Relaxed structures from a DFT study of CN adsorbed on Si-terminated NiSi2(111)

They can include metastable forms and reference structures, such as a clean host or a free molecule. Learned potentials proposed many of the starting structures, and made any amorphous part.

A slab (CNNi36Si72), relaxed in rev-vdW-DF2 with the first 54 atoms held:
110
Lattice="11.5344 0 0 -5.7672 9.9891 0 0 0 27.5" pbc="T T F"
Si 0 2.22 6
Si 3.845 2.22 6
Si 7.69 2.22 6
Si -1.922 5.55 6
Si 1.922 5.55 6
Si 5.767 5.55 6
Si -3.845 8.879 6
Si 0 8.879 6
Si 3.845 8.879 6
Ni 1.922 1.11 6.785
Ni 5.767 1.11 6.785
Ni 9.612 1.11 6.785
Ni 0 4.44 6.785
Ni 3.845 4.44 6.785
Ni 7.69 4.44 6.785
Ni -1.922 7.769 6.785
Ni 1.922 7.769 6.785
Ni 5.767 7.769 6.785
Si 0 0 7.57
Si 3.845 0 7.57
Si 7.69 0 7.57
Si -1.922 3.33 7.57
Si 1.922 3.33 7.57
Si 5.767 3.33 7.57
Si -3.845 6.659 7.57
Si 0 6.659 7.57
Si 3.845 6.659 7.57
Si 1.922 1.11 9.139
Si 5.767 1.11 9.139
Si 9.612 1.11 9.139
Si 0 4.44 9.139
Si 3.845 4.44 9.139
Si 7.69 4.44 9.139
Si -1.922 7.769 9.139
Si 1.922 7.769 9.139
Si 5.767 7.769 9.139
Ni 0 0 9.924
Ni 3.845 0 9.924
Ni 7.69 0 9.924
Ni -1.922 3.33 9.924
Ni 1.922 3.33 9.924
Ni 5.767 3.33 9.924
Ni -3.845 6.659 9.924
Ni 0 6.659 9.924
Ni 3.845 6.659 9.924
Si 0 2.22 10.709
Si 3.845 2.22 10.709
Si 7.69 2.22 10.709
Si -1.922 5.55 10.709
Si 1.922 5.55 10.709
Si 5.767 5.55 10.709
Si -3.845 8.879 10.709
Si 0 8.879 10.709
Si 3.845 8.879 10.709
Si -1.888 3.311 12.274
Si 1.954 3.311 12.274
Si 5.8 3.311 12.264
Si -3.812 6.641 12.273
Si 0.033 6.64 12.276
Si 3.877 6.642 12.274
Si -5.734 9.97 12.278
Si -1.89 9.969 12.273
Si 1.955 9.969 12.274
Ni 0.035 2.2 13.066
Ni 3.885 2.203 13.057
Ni 7.72 2.203 13.056
Ni -1.891 5.528 13.062
Ni 1.961 5.527 13.062
Ni 5.802 5.523 13.057
Ni -3.809 8.858 13.066
Ni 0.035 8.863 13.062
Ni 3.879 8.858 13.066
Si 1.963 1.09 13.837
Si 9.646 1.09 13.835
Si 5.805 7.744 13.838
Si 5.804 1.09 13.855
Si 0.038 4.422 13.855
Si 3.883 4.418 13.855
Si 7.726 4.418 13.855
Si -1.881 7.745 13.853
Si 1.956 7.745 13.855
Si 3.898 2.188 15.435
Si 7.743 2.189 15.434
Si -1.873 5.514 15.447
Si 1.983 5.515 15.447
Si 5.822 5.52 15.435
Si 0.056 8.854 15.447
Si 0.055 2.203 15.463
Si -3.776 8.839 15.461
Si 3.887 8.84 15.463
Ni 1.984 1.081 16.124
Ni 9.658 1.083 16.12
Ni 5.823 7.731 16.124
Ni 5.821 1.081 16.164
Ni 0.055 4.417 16.165
Ni 3.902 4.407 16.164
Ni 7.741 4.407 16.164
Ni -1.858 7.732 16.162
Ni 1.97 7.733 16.165
Si -1.87 3.287 16.898
Si 1.977 3.286 16.898
Si 5.821 3.299 16.865
Si -3.801 6.634 16.897
Si 0.055 6.628 16.876
Si 3.91 6.634 16.898
Si -5.713 9.958 16.88
Si -1.878 9.964 16.897
Si 1.986 9.965 16.898
C -5.74 9.975 18.729
N -5.756 9.985 19.896

A slab (CNNi36Si72), relaxed in rev-vdW-DF2 with the first 54 atoms held:
110
Lattice="11.5344 0 0 -5.7672 9.9891 0 0 0 27.5" pbc="T T F"
Si 0 2.22 6
Si 3.845 2.22 6
Si 7.69 2.22 6
Si -1.922 5.55 6
Si 1.922 5.55 6
Si 5.767 5.55 6
Si -3.845 8.879 6
Si 0 8.879 6
Si 3.845 8.879 6
Ni 1.922 1.11 6.785
Ni 5.767 1.11 6.785
Ni 9.612 1.11 6.785
Ni 0 4.44 6.785
Ni 3.845 4.44 6.785
Ni 7.69 4.44 6.785
Ni -1.922 7.769 6.785
Ni 1.922 7.769 6.785
Ni 5.767 7.769 6.785
Si 0 0 7.57
Si 3.845 0 7.57
Si 7.69 0 7.57
Si -1.922 3.33 7.57
Si 1.922 3.33 7.57
Si 5.767 3.33 7.57
Si -3.845 6.659 7.57
Si 0 6.659 7.57
Si 3.845 6.659 7.57
Si 1.922 1.11 9.139
Si 5.767 1.11 9.139
Si 9.612 1.11 9.139
Si 0 4.44 9.139
Si 3.845 4.44 9.139
Si 7.69 4.44 9.139
Si -1.922 7.769 9.139
Si 1.922 7.769 9.139
Si 5.767 7.769 9.139
Ni 0 0 9.924
Ni 3.845 0 9.924
Ni 7.69 0 9.924
Ni -1.922 3.33 9.924
Ni 1.922 3.33 9.924
Ni 5.767 3.33 9.924
Ni -3.845 6.659 9.924
Ni 0 6.659 9.924
Ni 3.845 6.659 9.924
Si 0 2.22 10.709
Si 3.845 2.22 10.709
Si 7.69 2.22 10.709
Si -1.922 5.55 10.709
Si 1.922 5.55 10.709
Si 5.767 5.55 10.709
Si -3.845 8.879 10.709
Si 0 8.879 10.709
Si 3.845 8.879 10.709
Si -1.889 3.309 12.273
Si 1.956 3.311 12.278
Si 5.801 3.31 12.273
Si -3.812 6.64 12.265
Si 0.034 6.641 12.273
Si 3.877 6.64 12.273
Si -5.734 9.971 12.273
Si -1.888 9.97 12.273
Si 1.956 9.97 12.276
Ni 0.034 2.198 13.064
Ni 3.882 2.198 13.063
Ni 7.725 2.202 13.063
Ni -1.891 5.531 13.057
Ni 1.958 5.531 13.064
Ni 5.807 5.531 13.058
Ni -3.809 8.853 13.059
Ni 0.033 8.857 13.063
Ni 3.883 8.857 13.062
Si 1.961 1.087 13.84
Si 0.037 4.418 13.838
Si 3.884 4.418 13.839
Si 5.808 1.087 13.853
Si 9.648 1.086 13.855
Si 7.728 4.419 13.855
Si -1.885 7.747 13.855
Si 5.806 7.747 13.855
Si 1.961 7.75 13.855
Si 7.746 2.195 15.447
Si -1.866 5.517 15.436
Si 5.82 5.516 15.436
Si 0.05 8.843 15.447
Si 3.907 8.844 15.447
Si -3.789 8.85 15.436
Si 0.044 2.181 15.462
Si 3.914 2.18 15.459
Si 1.978 5.531 15.462
Ni 1.98 1.076 16.127
Ni 0.052 4.41 16.125
Ni 3.903 4.408 16.127
Ni 5.832 1.073 16.161
Ni 9.661 1.073 16.164
Ni 7.745 4.41 16.165
Ni -1.869 7.736 16.165
Ni 1.979 7.746 16.164
Ni 5.826 7.736 16.165
Si -1.856 3.304 16.897
Si 1.979 3.298 16.902
Si 5.812 3.304 16.896
Si -3.789 6.628 16.864
Si 0.055 6.615 16.897
Si 3.9 6.614 16.897
Si -5.7 9.965 16.897
Si -1.877 9.964 16.896
Si 1.978 9.957 16.872
N 1.966 3.306 18.658
C 1.961 3.312 19.843

A slab (CNNi36Si72), relaxed in rev-vdW-DF2 with the first 54 atoms held:
110
Lattice="11.5344 0 0 -5.7672 9.9891 0 0 0 27.5" pbc="T T F"
Si 0 2.22 6
Si 3.845 2.22 6
Si 7.69 2.22 6
Si -1.922 5.55 6
Si 1.922 5.55 6
Si 5.767 5.55 6
Si -3.845 8.879 6
Si 0 8.879 6
Si 3.845 8.879 6
Ni 1.922 1.11 6.785
Ni 5.767 1.11 6.785
Ni 9.612 1.11 6.785
Ni 0 4.44 6.785
Ni 3.845 4.44 6.785
Ni 7.69 4.44 6.785
Ni -1.922 7.769 6.785
Ni 1.922 7.769 6.785
Ni 5.767 7.769 6.785
Si 0 0 7.57
Si 3.845 0 7.57
Si 7.69 0 7.57
Si -1.922 3.33 7.57
Si 1.922 3.33 7.57
Si 5.767 3.33 7.57
Si -3.845 6.659 7.57
Si 0 6.659 7.57
Si 3.845 6.659 7.57
Si 1.922 1.11 9.139
Si 5.767 1.11 9.139
Si 9.612 1.11 9.139
Si 0 4.44 9.139
Si 3.845 4.44 9.139
Si 7.69 4.44 9.139
Si -1.922 7.769 9.139
Si 1.922 7.769 9.139
Si 5.767 7.769 9.139
Ni 0 0 9.924
Ni 3.845 0 9.924
Ni 7.69 0 9.924
Ni -1.922 3.33 9.924
Ni 1.922 3.33 9.924
Ni 5.767 3.33 9.924
Ni -3.845 6.659 9.924
Ni 0 6.659 9.924
Ni 3.845 6.659 9.924
Si 0 2.22 10.709
Si 3.845 2.22 10.709
Si 7.69 2.22 10.709
Si -1.922 5.55 10.709
Si 1.922 5.55 10.709
Si 5.767 5.55 10.709
Si -3.845 8.879 10.709
Si 0 8.879 10.709
Si 3.845 8.879 10.709
Si -1.894 3.311 12.273
Si 1.95 3.311 12.277
Si 5.794 3.311 12.274
Si -3.817 6.64 12.278
Si 0.027 6.639 12.273
Si 3.872 6.639 12.274
Si -5.739 9.971 12.274
Si -1.896 9.97 12.274
Si 1.949 9.97 12.266
Ni 0.027 2.198 13.063
Ni 3.877 2.197 13.063
Ni 7.719 2.194 13.059
Ni -1.891 5.528 13.063
Ni 1.952 5.532 13.063
Ni 5.795 5.528 13.064
Ni -3.816 8.86 13.064
Ni 0.033 8.861 13.059
Ni 3.87 8.861 13.057
Si 7.722 4.417 13.84
Si -1.889 7.747 13.839
Si 5.797 7.748 13.838
Si 1.954 1.091 13.855
Si 5.8 1.087 13.856
Si 9.643 1.087 13.854
Si 0.034 4.416 13.853
Si 3.874 4.416 13.855
Si 1.954 7.749 13.855
Si 0.042 2.183 15.447
Si 3.898 2.183 15.448
Si 7.737 2.19 15.436
Si 1.97 5.524 15.447
Si 0.045 8.845 15.437
Si 3.892 8.846 15.435
Si -1.862 5.509 15.46
Si 5.802 5.51 15.462
Si -3.798 8.86 15.462
Ni 7.737 4.405 16.127
Ni -1.873 7.737 16.126
Ni 5.81 7.739 16.124
Ni 1.97 1.086 16.164
Ni 5.817 1.076 16.165
Ni 9.656 1.076 16.164
Ni 0.056 4.402 16.161
Ni 3.884 4.402 16.164
Ni 1.969 7.74 16.165
Si -1.886 3.304 16.896
Si 1.969 3.297 16.873
Si 5.826 3.305 16.897
Si -3.798 6.627 16.902
Si 0.036 6.633 16.896
Si 3.902 6.633 16.897
Si -5.721 9.944 16.897
Si -1.876 9.943 16.897
Si 1.969 9.957 16.864
N -3.808 6.639 18.657
C -3.814 6.65 19.843
